Relaxed structures from a DFT study of the aqueous equilibrium [Zn(H2O)6]²⁺ + C3H5O3⁻ ⇌ [Zn(C3H5O3)(H2O)5]⁺ + H2O; ligand, in any protonation state: L-lactate

They can include metastable forms and fragments. Learned potentials proposed many of the starting structures.

A dissolved species (3 C, 15 H, 8 O and 1 Zn atoms, charge +1, singlet), relaxed in B3LYP-D4 in a continuum of water:
27
pbc="F F F"
Zn 0.068 0.556 -1.324
O -1.769 -1.827 2.155
C -0.671 -1.089 2.684
C 0.332 -2.023 3.355
C -0.016 -0.243 1.584
O -0.521 -0.361 0.421
O 0.947 0.497 1.888
H -1.053 -0.37 3.432
H 0.781 -2.708 2.617
H -0.179 -2.62 4.125
H 1.134 -1.447 3.839
O -1.443 2.07 -1.076
O -1.395 -0.566 -2.41
O 0.675 1.447 -3.172
O 1.58 1.694 -0.358
O 1.445 -1.05 -1.707
H 1.081 2.325 -3.087
H 2.256 -0.78 -2.168
H 1.386 2.645 -0.333
H -1.68 2.228 -0.148
H -1.032 -1.136 -3.108
H 1.746 -1.491 -0.896
H -1.205 2.942 -1.432
H -1.823 -1.586 1.211
H -0.037 1.554 -3.824
H 1.459 1.36 0.581
H -2.068 -0.021 -2.849

A dissolved species (3 C, 13 H, 7 O and 1 Zn atoms, charge +1, singlet), relaxed in B3LYP-D4 in a continuum of water:
24
pbc="F F F"
Zn 0.522 0.88 0.099
O 0.36 -1.212 -0.306
C -0.787 -1.58 -1.093
C -1.854 -2.26 -0.244
C -1.332 -0.308 -1.767
O -0.898 0.821 -1.354
O -2.179 -0.451 -2.665
H -0.453 -2.258 -1.895
H -1.432 -3.154 0.241
H -2.234 -1.579 0.533
H -2.694 -2.577 -0.878
O -0.94 0.843 1.692
O 1.998 0.606 1.598
O 0.573 2.993 0.242
O 2.14 1.04 -1.319
H 0.546 -1.882 0.371
H -0.667 1.273 2.519
H -1.218 -0.052 1.948
H 1.699 0.085 2.362
H 2.809 0.17 1.289
H 0.898 3.336 1.09
H -0.29 3.418 0.107
H 2.584 0.195 -1.498
H 2.85 1.655 -1.071

A dissolved species (3 C, 11 H, 6 O and 1 Zn atoms, charge +1, singlet), relaxed in B3LYP-D4 in a continuum of water:
21
pbc="F F F"
Zn -0.658 -0.826 -0.386
O 1.251 -0.199 0.305
C 1.162 0.72 1.41
C 1.322 2.165 0.949
C -0.201 0.502 2.086
O -1.097 -0.139 1.423
O -0.378 0.977 3.216
H 1.942 0.461 2.143
H 2.294 2.289 0.447
H 1.292 2.841 1.815
H 0.519 2.442 0.249
O -0.664 0.477 -1.974
O -2.598 -1.526 -0.726
O 0.105 -2.667 -0.863
H 1.962 0.058 -0.304
H -1.115 0.18 -2.782
H 0.206 0.805 -2.255
H -3.302 -0.897 -0.496
H -2.8 -1.824 -1.629
H 1.063 -2.697 -1.023
H -0.307 -3.143 -1.604

A dissolved species (3 C, 13 H, 7 O and 1 Zn atoms, charge +1, singlet), relaxed in B3LYP-D4 in a continuum of water:
24
pbc="F F F"
Zn 0.206 -0.898 0.306
O 0.56 1.214 0.231
C -0.631 1.994 0.019
C -0.713 2.512 -1.413
C -1.85 1.121 0.364
O -2.947 1.689 0.495
O -1.671 -0.142 0.47
H -0.622 2.838 0.727
H -1.601 3.148 -1.532
H 0.178 3.117 -1.642
H -0.771 1.678 -2.128
O 0.43 -0.967 2.459
O 2.286 -1.248 0.123
O 0.098 -1.069 -1.84
O -0.316 -2.95 0.429
H 2.573 -2.113 0.46
H -0.814 -1.085 -2.174
H -0.28 -0.484 2.912
H 0.044 -3.42 1.199
H -0.075 -3.489 -0.342
H 2.843 -0.597 0.582
H 1.302 1.578 -0.277
H 1.254 -0.565 2.781
H 0.518 -1.864 -2.208

A dissolved species with 12 outer waters (3 C, 37 H, 19 O and 1 Zn atoms, charge +1, singlet), relaxed in B3LYP-D4 in a continuum of water:
60
pbc="F F F"
Zn -0.179 -0.112 -0.308
O 0.377 2.008 -0.826
C -0.46 2.896 -0.073
C -0.533 4.277 -0.705
C -1.833 2.244 0.168
O -2.785 2.952 0.548
O -1.903 0.977 0.015
H 0.003 2.969 0.925
H -1.093 4.963 -0.055
H 0.483 4.677 -0.837
H -1.031 4.238 -1.685
O 0.38 0.183 1.736
O 1.797 -0.709 -0.758
O -0.784 -0.496 -2.345
O -0.922 -2.043 0.142
H 2.083 -1.434 -0.142
H -1.706 -0.874 -2.393
H -0.246 0.7 2.309
H -0.705 -2.29 1.066
H -0.484 -2.741 -0.404
H 2.427 0.044 -0.663
H 0.175 2.103 -1.8
H 1.307 0.508 1.918
H -0.177 -1.138 -2.776
O -0.311 1.965 -3.402
H -0.543 1.022 -3.226
H 0.428 1.936 -4.029
O 0.29 -2.374 2.605
H 0.112 -2.562 3.538
H 0.35 -1.392 2.51
O 2.272 -2.914 0.767
H 1.812 -3.456 0.09
H 1.621 -2.831 1.501
O -4.051 -0.646 0.183
H -3.762 -1.374 0.754
H -3.294 -0.005 0.194
O -1.336 1.444 3.393
H -2.293 1.401 3.145
H -1.284 1.047 4.275
O 2.919 0.927 2.172
H 3.107 1.323 1.294
H 3.424 0.079 2.165
O -3.98 1.522 2.554
H -4.263 0.683 2.156
H -3.699 2.066 1.777
O 0.564 -3.913 -1.218
H 0.852 -3.446 -2.037
H 0.262 -4.791 -1.493
O 4.299 -1.489 2.056
H 3.73 -2.067 1.506
H 5.129 -1.409 1.562
O 3.041 1.721 -0.467
H 3.639 2.187 -1.069
H 2.13 2.054 -0.65
O -3.321 -1.387 -2.388
H -3.657 -1.197 -1.476
H -3.387 -2.348 -2.487
O 1.332 -2.079 -3.079
H 1.913 -2.061 -3.854
H 1.765 -1.538 -2.38

A dissolved species with 12 outer waters (3 C, 39 H, 20 O and 1 Zn atoms, charge +1, singlet), relaxed in B3LYP-D4 in a continuum of water:
63
pbc="F F F"
Zn 0.27 0.222 -0.629
O -2.006 -2.03 2.692
C -0.886 -1.395 3.303
C 0.072 -2.412 3.925
C -0.145 -0.487 2.313
O -0.411 -0.658 1.091
O 0.679 0.352 2.769
H -1.295 -0.746 4.093
H 0.5 -3.064 3.148
H -0.469 -3.035 4.652
H 0.895 -1.901 4.447
O -1.034 1.911 -0.27
O -1.314 -0.943 -1.577
O 0.753 1.093 -2.476
O 1.857 1.168 0.495
O 1.6 -1.44 -1.079
H 1.708 1.301 -2.61
H 2.529 -1.153 -0.927
H 1.964 2.127 0.298
H -0.992 2.216 0.681
H -1.17 -0.963 -2.552
H 1.453 -2.232 -0.492
H -0.792 2.71 -0.806
H -1.747 -2.424 1.829
H 0.461 0.516 -3.218
H 1.533 1.046 1.427
H -2.17 -0.477 -1.419
O 3.388 1.803 -2.498
H 3.813 1.108 -1.941
H 3.955 1.926 -3.274
O -0.854 2.723 2.28
H -0.233 2.039 2.598
H -1.711 2.5 2.723
O -3.926 -0.173 1.978
H -3.751 0.067 1.041
H -3.249 -0.854 2.206
O 1.075 -3.607 0.422
H 1.364 -4.421 -0.018
H 0.091 -3.594 0.328
O -0.22 4.17 -1.536
H 0.733 4.054 -1.305
H -0.252 4.123 -2.503
O -3.21 1.981 3.465
H -3.92 2.637 3.398
H -3.516 1.207 2.921
O 1.606 -2.554 -3.608
H 1.633 -2.202 -2.685
H 1.347 -3.483 -3.517
O -1.603 -3.177 0.105
H -2.206 -3.84 -0.263
H -1.555 -2.45 -0.559
O -3.356 0.597 -0.657
H -4.036 1.046 -1.181
H -2.621 1.25 -0.536
O -0.36 -0.79 -4.139
H -0.743 -0.77 -5.028
H 0.316 -1.516 -4.128
O 2.328 3.588 -0.695
H 2.825 3.097 -1.392
H 2.928 4.274 -0.367
O 3.959 -0.103 -0.621
H 4.754 -0.342 -0.121
H 3.367 0.388 -0.001
